Relaxed structures: Fm-3m Pt(100) on Fm-3m ErAs(100)

2 cells of Pt(100) on 1 of ErAs(100), with [010] along [011]; the film is strained by +3.1% and +3.1% in the plane and −5.3% along its normal. The learned potential PET-MAD placed the film on the substrate, for up to three pairs of terminations. DFT then relaxed up to 6 Å on each side of the interface, with the rest of the substrate held and the rest of the film rigid, and the same atoms of each slab alone.

The interface (5 As, 5 Er and 12 Pt atoms), relaxed in r2SCAN+rVV10:
22
Lattice="4.0578 0 0 0 4.0578 0 0 0 38.4" pbc="T T F"
As 2.027 2.033 7.689
Er 4.054 0.005 7.836
Er 2.027 2.031 10.639
As 4.054 0.002 10.671
Er 0 0 13.562
As 2.029 2.029 13.562
As 4.054 0.002 16.41
Er 2.026 2.03 16.424
Er 4.05 0.003 19.2
As 2.021 2.032 19.468
Pt 2.018 0.006 21.264
Pt 4.047 2.034 21.264
Pt 2.017 2.035 23.189
Pt 4.046 0.006 23.278
Pt 2.017 0.006 25.098
Pt 4.045 2.034 25.098
Pt 4.045 0.005 26.915
Pt 2.017 2.034 26.915
Pt 2.019 0.006 28.774
Pt 4.048 2.034 28.774
Pt 4.048 0.007 30.586
Pt 2.019 2.036 30.586

The slab of Fm-3m ErAs(100) alone (5 As and 5 Er atoms), relaxed in r2SCAN+rVV10:
10
Lattice="4.0578 0 0 0 4.0578 0 0 0 25.6" pbc="T T F"
As 2.027 2.033 6.928
Er 4.054 0.005 7.075
As 4.054 0.002 9.911
Er 2.027 2.031 9.879
Er 0 0 12.801
As 2.029 2.029 12.801
As 0.001 4.057 15.647
Er 2.03 2.028 15.682
Er 0.002 4.057 18.427
As 2.03 2.028 18.593

The strained slab of Fm-3m Pt(100) alone (12 Pt atoms), relaxed in r2SCAN+rVV10:
12
Lattice="4.0578 0 0 0 4.0578 0 0 0 22.4" pbc="T T F"
Pt 2.017 0.009 6.661
Pt 4.046 2.037 6.661
Pt 4.045 0.009 8.456
Pt 2.016 2.037 8.456
Pt 2.016 0.008 10.286
Pt 4.045 2.037 10.286
Pt 4.045 0.008 12.131
Pt 2.016 2.037 12.131
Pt 2.018 0.009 13.99
Pt 4.047 2.037 13.99
Pt 4.048 0.01 15.802
Pt 2.019 2.039 15.802
